Relaxed structures: WSi3 on amorphous HfSiO4

The learned potential PET-MAD made the oxide and the electrode by melting and quenching. DFT then relaxed the atoms toward forces of 0.1 eV/Å.

A periodic stack of oxide and electrode (Hf19O76Si82W21), relaxed in r2SCAN:
198
Lattice="10.5 0 0 0 10.5 0 0 0 27.7905" pbc="T T T"
Hf 3.412 7.728 0.1
O 7.06 6.852 0.217
O 6.61 2.022 0.379
Si 9.768 1.5 0.539
O 0.799 0.891 0.634
O 1.434 8.729 0.624
O 5.3 8.871 0.751
Hf 9.916 7.985 1.149
Hf 5.419 0.585 1.207
O 0.122 6.142 1.214
Si 6.64 8.027 1.253
O 8.047 8.869 1.329
O 5.752 4.613 1.428
O 3.706 6.328 1.423
O 3.183 3.655 1.539
O 3.45 0.624 1.75
O 8.912 1.562 1.901
O 8.709 4.37 1.892
Si 4.199 4.869 1.882
Hf 7.08 3.25 2.099
Hf 1.664 10.135 2.173
Si 9.789 5.422 2.4
O 10.264 9.481 2.524
O 6.601 0.038 2.619
O 5.306 2.17 2.561
O 6.396 7.374 2.733
O 8.964 6.826 2.838
Hf 3.448 2.288 3.008
O 2.512 8.582 3.08
Hf 8.468 10.308 3.199
O 4.088 4.697 3.538
O 1.758 0.948 3.706
O 0.206 5.025 3.653
Si 7.657 7.291 3.768
O 6.998 3.683 4.058
O 8.044 8.716 4.341
Si 2.641 8.145 4.637
O 9.103 0.804 4.785
O 3.876 7.076 4.847
O 7.47 6.159 4.882
O 3.738 1.703 4.957
Si 3.963 5.452 4.988
Si 2.535 0.665 5.183
O 1.313 7.362 5.173
Si 6.847 4.706 5.275
O 2.889 9.584 5.402
Hf 0.761 5.487 5.478
O 2.61 4.882 5.667
O 10.138 3.429 5.785
O 5.311 4.985 5.757
O 1.429 1.11 6.254
Hf 10.032 1.432 6.311
O 7.659 4.216 6.603
Si 9.227 4.104 6.981
O 9.989 5.521 7.1
Si 6.937 0.625 7.732
Si 7.843 9.056 7.768
O 9.378 2.801 8.017
Si 10.155 9.916 8.325
Si 5.086 6.039 8.375
Si 4.883 0.535 8.799
Si 6.772 7.44 9.035
Si 1.526 0.78 9.17
Si 8.486 1.721 9.152
Si 3.006 6.691 9.238
W 9.236 7.784 9.435
Si 5.23 4 9.486
Si 3.971 8.995 9.507
Si 1.958 4.39 9.558
W 1.483 8.838 9.933
W 3.473 2.301 9.952
Si 0.724 6.446 10.217
W 7.042 9.823 10.24
Si 7.39 3.491 10.367
Si 9.052 5.294 10.488
W 9.873 0.345 10.677
Si 2.897 0.129 10.98
Si 5.952 1.445 10.95
W 5.112 7.267 10.962
Si 1.157 2.246 11.051
W 3.655 5.1 11.349
Si 7.523 6.824 11.365
Si 8.938 8.7 11.604
Si 9.328 2.633 11.725
Si 2.599 7.468 11.73
Si 4.986 9.619 11.811
W 0.572 4.565 11.865
Si 6.052 4.846 11.93
Si 4.397 2.718 12.169
Si 1.008 9.45 12.257
Si 7.89 0.346 12.47
W 7.15 2.762 13.015
Si 0.166 6.764 13.149
W 6.858 8.562 13.126
Si 3.042 10.224 13.366
Si 4.616 6.761 13.453
Si 9.192 4.486 13.576
Si 2.406 5.368 13.582
Si 0.984 2.822 13.718
W 9.568 9.108 13.913
W 4.754 4.309 14.023
Si 9.579 1.233 14.126
Si 3.307 2.048 14.136
Si 8.359 6.771 14.184
W 2.115 7.966 14.188
Si 5.814 0.061 14.369
Si 7.048 4.288 14.998
Si 4.51 8.386 15.143
Si 0.009 4.077 15.584
W 6.282 6.598 15.617
Si 7.58 8.768 15.576
W 5.521 2.118 15.743
W 3.445 0.103 15.846
Si 8.159 2.22 15.904
W 2.553 3.64 15.949
Si 1.548 6.018 15.873
Si 0.225 8.272 15.92
W 9.309 10.415 16.494
Si 4.974 4.573 16.576
Si 1.199 0.912 16.699
Si 6.785 0.212 16.806
Si 2.566 8.386 16.75
W 7.406 4.118 17.413
Si 4.643 7.249 17.363
Si 9.659 5.302 17.49
Si 3.849 1.817 17.614
W 10.279 2.758 17.692
Si 4.844 9.642 17.69
Si 2.919 5.489 17.856
Si 7.354 6.664 17.866
Si 9.081 8.276 17.894
W 0.839 7.088 18.008
Si 6.005 2.322 18.325
Si 0.541 9.572 18.298
Si 8.241 1.327 18.425
Si 2.149 3.274 18.551
O 6.606 6.787 19.347
Si 1.293 1.114 19.361
Si 0.533 4.898 19.387
Si 8.886 3.936 19.667
Si 9.665 1.689 20.137
O 6.877 9.156 20.557
Si 6.763 7.546 20.756
O 8.112 7.033 21.533
O 5.471 7.11 21.612
O 2.581 5.524 21.714
O 5.583 3.818 21.812
O 4.802 0.386 21.989
O 9.933 8.96 22.03
Hf 6.657 10.422 22.02
Hf 4.527 5.462 22.072
O 0.073 6.396 22.171
O 7.432 1.781 22.346
Si 9.405 7.472 22.357
Hf 9.409 2.922 22.569
O 2.334 10.018 22.606
Si 1.3 5.47 22.67
O 0.73 3.94 22.816
Si 6.569 3.14 22.899
Si 3.547 0.506 23.003
O 0.139 1.342 23.084
O 7.887 4.065 23.139
O 2.962 1.997 23.228
O 7.08 9.111 23.401
Hf 0.532 9.912 23.353
O 4.396 5.551 23.949
O 9.124 7.55 24.027
O 5.769 2.714 24.214
O 1.656 5.976 24.181
Hf 1.433 2.548 24.371
O 4.162 10.485 24.451
Si 7.625 8.132 24.574
O 9.83 2.99 24.838
O 1.154 8.706 24.922
O 6.863 6.791 24.953
O 9.879 10.409 25.102
O 1.962 0.889 25.6
O 7.506 1.204 25.599
O 2.275 3.729 25.622
Hf 3.366 5.345 25.597
Hf 0.411 6.84 25.616
Si 8.493 0.032 25.937
Si 3.516 0.295 25.887
O 7.744 9.089 25.876
O 9.842 5.272 26.133
Hf 6.056 2.498 26.178
Si 9.254 3.769 26.155
O 7.612 4 26.298
O 4.982 4.269 26.402
Hf 6.388 5.771 26.553
O 4.604 6.802 26.599
Hf 0.843 9.829 26.649
O 2.082 6.63 26.695
O 4.573 1.136 26.777
O 3.042 9.518 26.76
O 10.064 8.159 26.914
O 9.229 0.208 27.406
O 9.711 2.84 27.427

A periodic stack of oxide and electrode (Hf19O76Si82W21), relaxed in r2SCAN:
198
Lattice="10.5 0 0 0 10.5 0 0 0 27.5661" pbc="T T T"
O 2.213 10.092 0.113
O 1.164 4.094 0.317
O 4.858 0.438 0.382
O 8.686 0.582 0.368
O 3.67 4.875 0.453
O 1.572 7.15 0.665
O 3.142 2.277 0.93
O 7.293 8.415 0.896
Hf 5.488 9.029 0.882
Si 2.57 3.847 1.03
Hf 0.928 8.98 1.103
Hf 8.378 6.914 1.472
O 9.629 2.725 1.575
Si 9.415 1.134 1.687
O 9.406 5.119 1.936
O 0.282 0.342 2.031
Hf 4.835 1.705 2.046
O 5.811 3.348 1.954
O 6.751 5.897 2.057
O 9.792 8.178 2.403
O 6.146 0.137 2.487
O 4.554 8.269 2.458
O 2.512 4.052 2.628
Si 6.297 4.61 2.898
O 2.272 9.469 3.011
O 8.531 1.039 3.058
Hf 9.447 3.758 3.396
Si 7.306 0.093 3.62
Si 3.537 8.573 3.621
O 7.56 4.008 3.724
O 4.134 1.625 3.888
O 5.085 4.96 3.929
O 7.816 9.076 3.873
Hf 1.169 0.356 4.032
O 0.895 2.415 3.969
Si 1.77 3.833 4.023
Si 9.346 8.499 3.963
O 0.552 4.906 4.165
O 2.877 7.314 4.408
O 10.243 9.679 4.585
O 9.393 7.082 4.69
O 4.27 9.448 4.8
O 6.83 0.819 4.971
O 2.895 3.919 5.158
Si 4.403 4.567 5.34
Hf 5.131 1.523 5.589
O 9.425 3.814 5.659
O 2.087 10.495 5.724
Hf 10.122 5.806 6.022
Si 2.902 6.92 6.004
O 5.271 3.415 6.063
O 4.153 5.906 6.225
Si 3.435 9.729 6.2
O 1.501 6.26 6.387
O 3.151 8.288 6.876
O 4.351 0.306 6.952
Si 7.393 6.402 7.094
Si 9.36 3.3 7.258
Si 8.512 1 7.568
Si 9.375 7.565 7.995
Si 0.159 0.255 8.051
Si 1.193 2.372 8.229
Si 7.268 8.686 8.543
Si 3.321 3.822 8.875
W 8.99 5.09 8.954
Si 0.583 8.744 9.176
Si 0.629 6.19 9.291
W 6.854 0.667 9.418
Si 4.937 2.17 9.405
Si 6.781 6.335 9.384
Si 7.674 3.091 9.69
Si 2.791 1.296 9.751
Si 9.3 1.035 9.956
Si 10.364 3.12 10.133
Si 4.855 5.183 10.284
W 9.075 7.581 10.547
W 6.573 8.381 10.899
Si 4.944 0.193 10.977
Si 2.17 5.108 11.039
Si 4.164 7.288 11.04
W 1.687 7.561 11.027
Si 2.798 9.7 10.985
Si 10.181 9.697 11.323
W 3.583 3.157 11.433
Si 9.766 5.178 11.352
W 7.243 5.051 11.516
Si 7.766 0.005 11.597
W 6.284 2.472 11.817
Si 1.952 1.413 12.078
W 0.736 3.542 12.496
Si 5.077 4.592 12.808
Si 10.364 7.699 12.826
Si 8.001 7.214 12.899
Si 8.653 3.169 12.953
Si 5.82 9.65 12.954
Si 1.365 5.889 13.137
W 1.348 9.78 13.186
W 5.485 7.166 13.262
W 4.165 0.911 13.438
Si 10.474 1.395 13.664
W 7.408 0.961 13.86
W 9.503 5.384 13.979
Si 3.677 8.961 13.979
Si 3.11 3.3 14.074
Si 7.083 5.343 14.213
Si 3.164 6.505 14.392
Si 5.588 2.661 14.545
Si 7.301 8.872 14.634
W 9.68 9.555 14.843
Si 2.318 1.003 15.213
W 4.905 5.024 15.327
W 0.831 3.107 15.449
Si 1.642 8.774 15.574
Si 9.149 1.466 15.745
Si 5.111 7.675 15.687
Si 6.015 0.303 15.835
Si 9.334 7.191 15.78
Si 8.884 3.929 15.862
Si 0.86 5.646 15.949
W 3.88 9.818 16.412
Si 2.889 4.235 16.564
W 6.951 2.513 16.721
W 2.844 6.917 16.853
W 7.028 8.43 17.034
Si 9.928 9.924 17.274
Si 0.725 1.594 17.516
Si 5.191 4.053 17.687
Si 5.253 6.473 17.696
Si 7.683 0.303 17.785
Si 4.823 1.415 17.802
Si 0.087 3.797 17.953
Si 8.541 6.668 18.003
Si 8.294 4.286 18.175
Si 2.686 0.619 18.304
Si 1.943 5.171 18.544
Si 5.527 9.592 18.625
Si 10.297 8.052 18.767
Si 3.297 8.908 18.765
Si 6.521 1.34 19.527
Si 1.84 7.2 19.628
O 9.964 8.812 20.256
O 10.217 1.021 20.559
Si 9.606 10.137 21.135
O 9.897 3.625 21.192
O 4.471 2.906 21.356
O 9.568 6.302 21.437
O 7.408 4.671 21.467
Si 0.15 2.245 21.583
O 1.773 2.459 21.552
O 8.105 10.053 21.691
Si 8.973 4.842 21.817
Si 3.265 2.227 22.169
Hf 0.368 7.619 22.165
Hf 5.66 4.229 22.282
O 3.428 0.624 22.42
O 10.367 9.585 22.501
O 4.435 5.712 22.62
O 2.293 8.226 22.855
O 10.134 1.633 22.996
O 1.127 5.911 23.268
O 9.213 4.731 23.439
O 3.491 2.978 23.63
Hf 8.382 9.463 23.599
Hf 3.083 6.547 23.751
Hf 3.198 9.792 23.792
O 6.719 0.073 23.886
O 7.159 7.908 23.964
O 0.955 3.449 24.09
O 6.355 3.874 24.06
Si 0.178 4.824 24.105
O 9.842 7.869 24.15
O 4.465 8.094 24.334
Hf 0.438 1.635 24.785
O 1.827 0.133 24.886
Si 5.962 7.801 25.025
O 9.203 0.204 25.182
O 4.46 0.327 25.233
Si 3.265 3.431 25.17
O 3.162 5.067 25.249
Si 6.088 0.146 25.332
O 1.993 7.344 25.506
O 10.493 5.266 25.656
O 5.887 6.336 25.72
O 2.17 2.451 25.911
Hf 6.16 4.35 25.914
Hf 10.497 7.381 25.944
O 6.223 9.138 26.042
O 4.586 3.054 26.068
O 6.962 1.251 26.174
O 9.658 2.362 26.279
Si 8.578 1.111 26.403
Hf 3.226 0.933 26.825
O 7.741 4.033 26.956
Hf 3.029 6.529 27.105
O 10.255 8.909 27.142
O 9.171 6.403 27.313
O 4.332 7.881 27.35
Hf 9.674 4.343 27.527

A periodic stack of oxide and electrode (Hf19O76Si82W21), relaxed in r2SCAN:
198
Lattice="10.5 0 0 0 10.5 0 0 0 27.2996" pbc="T T T"
O 9.692 1.869 0.218
Hf 1.127 2.162 0.251
O 5.855 2.874 0.285
O 2.806 5.47 0.457
Si 1.708 8.986 0.639
Hf 9.925 6.394 0.758
O 4.959 7.207 1.102
O 0.895 7.709 1.137
O 7.778 10.038 1.102
Si 4.778 8.798 1.212
O 3.211 9.165 1.242
O 0.925 10.337 1.295
O 8.416 7.313 1.413
O 7.642 2.842 1.842
Hf 3.953 5.752 1.942
O 1.796 2.557 2.029
Si 6.011 3.334 2.043
O 10.333 4.879 1.997
O 4.293 3.624 2.082
O 6.222 4.993 2.347
O 5.608 9.285 2.5
Hf 7.819 8.738 2.692
O 3.908 1.149 2.805
Si 3.188 2.569 2.792
Si 0.225 10.359 2.859
O 9.942 1.249 3.085
O 9.699 9.157 3.107
O 2.805 6.438 3.358
O 6.027 2.499 3.532
Si 10.068 4.954 3.574
Hf 8.166 1.85 3.663
O 7.299 0.107 3.834
O 8.459 4.809 3.835
Si 7.003 5.576 3.757
O 7.095 7.156 3.781
Hf 5.181 0.199 4.011
O 1.422 10.272 3.953
O 0.185 6.364 4.089
O 2.953 3.351 4.192
O 0.291 3.765 4.439
Si 1.728 6.576 4.579
O 3.825 9.405 4.552
O 6.07 4.925 4.915
Si 2.314 9.482 5.037
Si 1.743 3.801 5.198
O 1.756 7.998 5.322
O 7.758 2.446 5.509
O 4.649 1.488 5.576
Hf 5.958 3.104 5.645
O 2.029 5.347 5.609
O 1.876 2.81 6.441
O 2.303 10.315 6.478
Si 5.989 9.336 6.806
Si 4.819 7.312 6.996
Hf 3.32 1.707 7.169
O 4.785 3.285 7.397
Si 8.632 5.757 7.955
Si 7.859 8.959 8.158
Si 1.819 10.107 8.187
Si 6.376 6.136 8.307
Si 7.878 1.7 8.744
Si 5.618 0.43 8.774
Si 5.371 4.04 8.79
Si 3.28 7.354 8.782
Si 9.669 7.562 8.947
Si 1.015 1.589 9.033
W 9.747 10.277 9.06
W 5.591 8.507 9.339
Si 10.156 4.255 9.579
W 7.692 4.094 9.69
Si 3.6 5.202 9.758
W 1.246 8.345 9.819
Si 3.616 1.637 9.999
W 1.795 3.444 10.397
W 7.565 7.107 10.39
W 7.554 10.178 10.456
Si 1.534 5.991 10.685
Si 3.561 9.138 10.683
W 9.566 2 10.808
Si 6.731 1.952 10.964
W 1.778 0.408 11.3
W 4.809 3.533 11.256
Si 9.802 7.49 11.464
Si 9.999 9.977 11.471
Si 6.667 5.155 11.667
W 4.336 6.735 11.846
Si 5.726 9.059 11.821
Si 8.897 4.084 11.899
W 1.85 7.92 12.355
Si 0.889 2.426 12.52
Si 2.841 4.35 12.64
Si 8.269 1.06 12.712
Si 3.637 1.751 12.675
W 8.087 8.946 12.829
Si 6.448 7.117 12.983
Si 0.633 5.842 13.083
W 3.807 9.723 13.271
W 8.649 6.019 13.388
Si 5.533 3.497 13.646
Si 1.293 10.05 13.593
Si 10.309 7.95 13.943
Si 6.136 10.083 14.093
Si 3.661 7.439 14.229
Si 9.621 10.212 14.343
Si 7.091 1.915 14.675
Si 0.182 2.431 14.778
Si 7.601 4.231 14.789
W 2.286 5.367 14.963
W 5.657 5.856 15.004
W 4.555 1.463 15.147
Si 7.232 8.076 15.137
Si 10.03 4.745 15.279
Si 2.351 2.761 15.444
Si 2.69 10.347 15.536
Si 4.322 3.928 15.745
W 4.985 8.965 16.039
Si 9.009 6.807 16.096
Si 0.925 7.142 16.332
Si 9.368 0.312 16.523
W 8.78 2.748 16.477
Si 3.938 6.718 16.648
W 6.314 3.339 17.084
Si 6.988 5.925 17.223
Si 1.477 5.107 17.335
Si 2.43 8.755 17.294
Si 5.217 0.689 17.411
Si 7.337 9.697 17.376
Si 2.942 1.88 17.5
Si 1.142 0.239 17.552
Si 10.209 3.874 18.194
Si 6.177 7.908 18.198
Si 7.504 1.408 18.424
Si 4.371 9.294 18.64
Si 4.303 3.527 18.691
Si 3.218 5.594 18.703
Si 9.924 1.685 18.793
Si 8.02 4.527 18.872
Si 6.375 2.988 19.702
O 2.61 6.29 20.099
O 0.689 8.129 20.762
Si 1.424 6.746 21.083
O 6.462 9.874 21.246
O 3.765 0.309 21.288
O 0.339 5.515 21.356
O 9.158 9.662 21.366
O 1.121 0.042 21.628
O 7.84 7.401 21.673
O 2.094 2.522 21.752
Si 7.751 9.024 21.815
Si 0.165 9.256 21.839
O 4.584 8.225 21.907
Si 4.923 9.789 21.857
Si 2.419 0.944 21.962
Hf 8.664 5.576 21.979
O 7.126 4.518 22.236
Hf 1.743 4.337 22.636
O 2.101 6.73 22.57
O 3.736 4.879 22.731
O 8.295 1.395 23.036
O 9.858 3.835 23.042
O 0.134 8.588 23.325
Hf 5.5 4.229 23.368
Hf 4.033 7.075 23.443
O 5.061 10.342 23.413
O 5.865 2.366 23.531
O 7.528 9.247 23.456
O 2.622 0.765 23.617
Si 9.308 2.42 23.687
O 2.805 8.73 23.913
O 5.821 6.138 23.984
O 8.591 6.162 24.002
Hf 6.723 0.784 24.103
O 0.125 1.58 24.1
O 2.197 3.195 24.344
O 1.03 5.39 24.327
Si 1.66 1.677 24.56
Hf 7.1 7.623 24.552
Hf 1.259 7.568 24.68
O 5.166 8.348 24.869
O 8.593 3.064 25.045
Hf 9.744 4.922 25.207
O 3.038 6.5 25.155
Hf 3.823 9.844 25.163
O 4.718 3.968 25.412
O 4.749 1.207 25.677
O 1.815 1.016 26.007
Hf 2.61 4.685 25.951
O 7.335 0.738 26.09
O 10.356 6.74 26.054
O 7.609 8.57 26.164
O 1.972 8.91 26.304
Si 4.644 2.647 26.411
O 0.76 3.884 26.476
O 3.183 2.901 27.029
O 8.707 4.755 26.976
Si 7.086 9.862 27
Hf 8.118 2.792 27.114
O 5.419 9.605 27.201

A periodic stack of oxide and electrode (Hf19O76Si82W21), relaxed in r2SCAN:
198
Lattice="10.5 0 0 0 10.5 0 0 0 26.8664" pbc="T T T"
O 8.818 2.494 0.016
O 3.426 3.803 0.11
O 5.376 5.97 0.126
Hf 3.427 5.687 0.257
Si 10.267 1.988 0.439
O 9.373 6.851 0.391
O 6.199 3.014 0.541
O 3.165 10.473 0.517
O 10.227 0.351 0.631
Hf 4.503 2.005 0.605
Si 7.716 3.174 1.008
O 1.394 5.299 0.981
O 8.118 4.695 1.199
Hf 0.517 7.042 1.288
O 6.736 7.836 1.332
O 5.637 0.769 1.814
O 9.355 8.834 1.765
O 1.336 9.046 1.838
O 0.194 2.641 1.893
Si 2.93 9.64 1.897
Si 10.441 9.979 2.017
O 3.273 2.284 2.138
Hf 2.032 3.702 2.089
O 3.953 8.412 2.078
Hf 8.173 6.406 2.157
O 7.933 2.223 2.412
O 3.476 5.261 2.444
Si 6.557 1.408 2.962
O 10.087 6.335 3.011
O 2.849 0.054 3.193
O 10.383 0.359 3.309
Hf 5.544 8.344 3.353
O 7.298 5.312 3.556
O 7.583 7.888 3.734
O 7.118 0.109 3.799
Hf 10.026 2.364 3.918
O 5.866 2.479 3.915
O 1.185 3.891 3.952
Si 3.631 5.653 4.048
O 4.853 6.717 4.14
O 2.191 6.338 4.465
O 4.734 9.565 4.619
Si 3.397 10.475 4.724
O 9.268 4.123 4.802
O 3.799 4.275 4.941
Hf 0.379 5.767 4.938
O 10.067 8.475 4.929
Si 7.868 4.989 5.001
O 0.936 1.713 5.126
Si 8.524 8.028 5.056
O 9.002 1.05 5.323
O 3.697 1.476 5.283
Si 7.568 0.262 5.385
O 8.628 6.426 5.573
O 2.189 9.815 5.567
Hf 5.467 2.778 5.837
Hf 2.343 2.971 5.83
Hf 0.313 10.288 5.783
O 6.798 4.283 5.937
O 7.806 9.226 5.92
O 6.478 1.095 6.191
O 1.023 4.395 6.489
O 3.861 3.043 7.301
Si 0.874 7.161 7.739
Si 3.28 7.441 7.707
Si 5.003 9.039 7.692
Si 0.718 4.843 8.111
Si 0.926 1.554 8.23
Si 4.805 5.86 8.308
Si 6.416 7.386 8.43
Si 0.008 9.696 8.364
Si 6.945 2.729 8.572
Si 9.135 1.394 8.807
Si 4.605 3.573 8.773
Si 8.531 4.447 8.858
Si 8.53 6.745 9.125
Si 5.049 10.346 9.58
Si 2.179 6.617 9.79
W 0.035 3.341 9.897
Si 2.317 4.315 10.046
W 0.004 7.941 10.126
W 4.447 7.856 10.106
Si 8.887 9.906 10.154
Si 2.261 9.043 10.448
Si 3.216 1.083 10.478
W 0.726 0.539 10.674
Si 6.202 1.765 10.689
Si 8.205 2.954 10.947
Si 6.7 7.2 11.178
W 4.154 3.236 11.333
W 8.503 5.449 11.336
Si 4.155 5.723 11.505
W 6.848 9.745 11.538
Si 0.458 5.43 11.582
Si 1.675 2.654 11.762
Si 4.369 9.738 11.836
Si 6.354 3.995 12.137
W 2.186 7.145 12.242
Si 9.075 0.665 12.278
Si 8.989 7.8 12.271
Si 0.637 9.181 12.321
W 9.901 3.062 12.717
Si 5.731 0.846 13.132
W 3.228 1.066 13.136
W 5.018 7.668 13.086
Si 6.861 6.018 13.466
Si 3.116 3.702 13.641
Si 2.897 9.169 13.551
Si 6.902 9.305 13.895
W 9.322 5.522 13.953
Si 1.436 5.413 14.072
Si 1.194 2.036 14.254
Si 9.581 10.118 14.289
Si 8.015 3.253 14.401
W 0.167 7.937 14.406
W 5.389 2.873 14.487
Si 4.677 5.531 14.607
W 2.877 7.332 15.071
W 4.78 9.909 15.272
Si 7.048 1.253 15.447
Si 6.064 7.703 15.435
W 1.673 10.218 15.375
W 9.742 1.656 15.711
Si 3.366 1.882 15.721
Si 8.854 7.019 15.907
W 6.833 5.325 16.049
W 7.914 9.491 16.097
Si 9.296 4.131 16.26
Si 1.315 3.254 16.427
W 0.623 5.77 16.468
Si 1.042 8.142 16.831
Si 4.172 6.175 16.937
Si 5.813 3.008 17.07
Si 3.333 8.767 17.081
Si 10.177 10.046 17.094
Si 2.873 0.524 17.562
Si 5.766 9.448 17.637
Si 7.449 7.453 17.743
Si 7.158 0.876 17.795
Si 0.612 1.496 18.028
Si 2.471 4.925 18.02
Si 9.305 5.992 18.096
Si 8.961 2.27 18.268
Si 7.752 4.276 18.361
Si 5.885 5.77 18.61
Si 4.374 3.932 18.881
Si 4.506 7.793 18.973
O 10.307 8.26 19.982
O 4.535 3.134 20.471
O 8.028 9.697 20.454
O 6.446 1.289 20.551
Si 9.501 9.335 20.926
Si 5.914 2.635 21.263
O 0.262 5.872 21.34
Si 0.394 7.442 21.293
Si 6.857 10.425 21.322
O 5.599 9.396 21.429
O 10.412 0.008 21.495
O 7.04 3.747 21.538
O 1.548 3.282 21.571
O 1.651 8.202 21.9
O 2.858 0.635 22.197
O 9.555 8.149 22.211
Hf 3.189 2.567 22.298
O 5.282 2.288 22.742
O 3.087 4.989 22.739
O 7.396 0.274 22.8
Hf 0.997 4.717 22.786
O 4.399 7.356 22.802
Si 5.505 8.541 22.807
Hf 1.393 10.056 22.751
O 6.943 7.883 23.076
Hf 7.145 4.224 23.463
Si 4.129 5.927 23.521
O 8.611 5.492 23.703
O 5.487 5.186 23.905
Hf 8.617 7.41 23.933
O 0.05 3.422 23.988
O 5.122 9.662 23.952
O 0.843 6.49 24.124
O 0.784 0.756 24.246
O 2.531 2.728 24.175
Hf 6.525 0.925 24.48
O 2.293 8.85 24.485
Si 1.025 2.303 24.634
O 7.321 2.688 24.59
O 3.331 6.334 24.953
Si 1.926 7.305 24.953
O 9.654 8.65 25.15
Hf 3.822 9.799 25.525
O 4.728 1.1 25.603
O 7.293 7.562 25.734
O 7.445 10.425 25.916
O 0.931 2.391 26.287
O 4.841 8.41 26.352
O 1.913 7.391 26.59
Hf 8.54 8.989 26.655
Si 6.03 7.404 26.758
